Relaxed structures from a DFT study of CH2CH2OH adsorbed on Ru(0001)

They can include metastable forms and reference structures, such as a clean host or a free molecule. Learned potentials proposed many of the starting structures, and made any amorphous part.

A slab (C2H5ORu64), relaxed in rev-vdW-DF2 with the first 32 atoms held:
72
Lattice="10.8425 0 0 -5.4212 9.3898 0 0 0 22.5" pbc="T T F"
Ru 0 1.565 6
Ru 2.711 1.565 6
Ru 5.421 1.565 6
Ru 8.132 1.565 6
Ru -1.355 3.912 6
Ru 1.355 3.912 6
Ru 4.066 3.912 6
Ru 6.777 3.912 6
Ru -2.711 6.26 6
Ru 0 6.26 6
Ru 2.711 6.26 6
Ru 5.421 6.26 6
Ru -4.066 8.607 6
Ru -1.355 8.607 6
Ru 1.355 8.607 6
Ru 4.066 8.607 6
Ru 1.355 0.783 8.138
Ru 4.066 0.783 8.138
Ru 6.777 0.783 8.138
Ru 9.487 0.783 8.138
Ru 0 3.13 8.138
Ru 2.711 3.13 8.138
Ru 5.421 3.13 8.138
Ru 8.132 3.13 8.138
Ru -1.355 5.477 8.138
Ru 1.355 5.477 8.138
Ru 4.066 5.477 8.138
Ru 6.777 5.477 8.138
Ru -2.711 7.825 8.138
Ru 0 7.825 8.138
Ru 2.711 7.825 8.138
Ru 5.421 7.825 8.138
Ru 0.009 1.559 10.273
Ru 2.717 1.559 10.264
Ru 5.425 1.561 10.269
Ru 8.136 1.56 10.271
Ru -1.35 3.909 10.258
Ru 1.36 3.909 10.263
Ru 4.071 3.908 10.269
Ru 6.783 3.91 10.268
Ru -2.696 6.251 10.272
Ru 0.003 6.254 10.258
Ru 2.718 6.254 10.272
Ru 5.427 6.254 10.271
Ru -4.066 8.61 10.27
Ru -1.349 8.607 10.268
Ru 1.361 8.604 10.274
Ru 4.074 8.6 10.272
Ru 1.351 0.805 12.33
Ru 4.077 0.802 12.328
Ru 6.776 0.782 12.335
Ru 9.491 0.78 12.331
Ru 0.012 3.112 12.324
Ru 2.709 3.124 12.337
Ru 5.421 3.129 12.333
Ru 8.13 3.107 12.323
Ru 1.374 5.477 12.324
Ru 4.064 5.472 12.336
Ru 6.752 5.459 12.324
Ru 0.032 7.839 12.322
Ru 2.714 7.821 12.333
Ru 5.403 7.827 12.325
Ru -1.359 5.478 12.38
Ru -2.711 7.826 12.352
C -1.507 5.572 14.532
O -2.674 7.687 14.552
H -2.389 5.005 14.876
H -0.613 5.047 14.907
H -0.6 7.519 14.869
H -2.68 8.605 14.889
C -1.528 6.96 15.111
H -1.668 6.963 16.209

A slab (C2H5ORu64), relaxed in rev-vdW-DF2 with the first 32 atoms held:
72
Lattice="10.8425 0 0 -5.4212 9.3898 0 0 0 22.5" pbc="T T F"
Ru 0 1.565 6
Ru 2.711 1.565 6
Ru 5.421 1.565 6
Ru 8.132 1.565 6
Ru -1.355 3.912 6
Ru 1.355 3.912 6
Ru 4.066 3.912 6
Ru 6.777 3.912 6
Ru -2.711 6.26 6
Ru 0 6.26 6
Ru 2.711 6.26 6
Ru 5.421 6.26 6
Ru -4.066 8.607 6
Ru -1.355 8.607 6
Ru 1.355 8.607 6
Ru 4.066 8.607 6
Ru 1.355 0.783 8.138
Ru 4.066 0.783 8.138
Ru 6.777 0.783 8.138
Ru 9.487 0.783 8.138
Ru 0 3.13 8.138
Ru 2.711 3.13 8.138
Ru 5.421 3.13 8.138
Ru 8.132 3.13 8.138
Ru -1.355 5.477 8.138
Ru 1.355 5.477 8.138
Ru 4.066 5.477 8.138
Ru 6.777 5.477 8.138
Ru -2.711 7.825 8.138
Ru 0 7.825 8.138
Ru 2.711 7.825 8.138
Ru 5.421 7.825 8.138
Ru 0.011 1.556 10.274
Ru 2.712 1.563 10.268
Ru 5.433 1.56 10.271
Ru 8.136 1.558 10.268
Ru -1.351 3.901 10.27
Ru 1.362 3.906 10.269
Ru 4.07 3.907 10.261
Ru 6.781 3.91 10.271
Ru -2.71 6.255 10.268
Ru 0.01 6.262 10.265
Ru 2.715 6.257 10.266
Ru 5.429 6.256 10.266
Ru -4.064 8.598 10.276
Ru -1.339 8.599 10.268
Ru 1.364 8.601 10.25
Ru 4.074 8.599 10.276
Ru 1.331 0.788 12.327
Ru 4.074 0.814 12.347
Ru 6.8 0.782 12.323
Ru 9.489 0.778 12.334
Ru 0.004 3.12 12.33
Ru 8.125 3.114 12.333
Ru 2.702 3.153 12.324
Ru 5.432 3.152 12.323
Ru -1.35 5.422 12.308
Ru 1.369 5.468 12.328
Ru 4.066 5.473 12.337
Ru 6.764 5.459 12.331
Ru 2.704 7.819 12.329
Ru 5.403 7.818 12.334
Ru -2.692 7.822 12.363
Ru -0.048 7.803 12.385
H -2.315 7.617 14.289
C -1.163 7.727 14.257
O 4.029 0.719 14.559
H -0.849 6.793 14.757
H 4.492 1.512 14.894
C -0.844 8.9 15.164
H 0.245 9.006 15.288
H -1.322 8.8 16.156
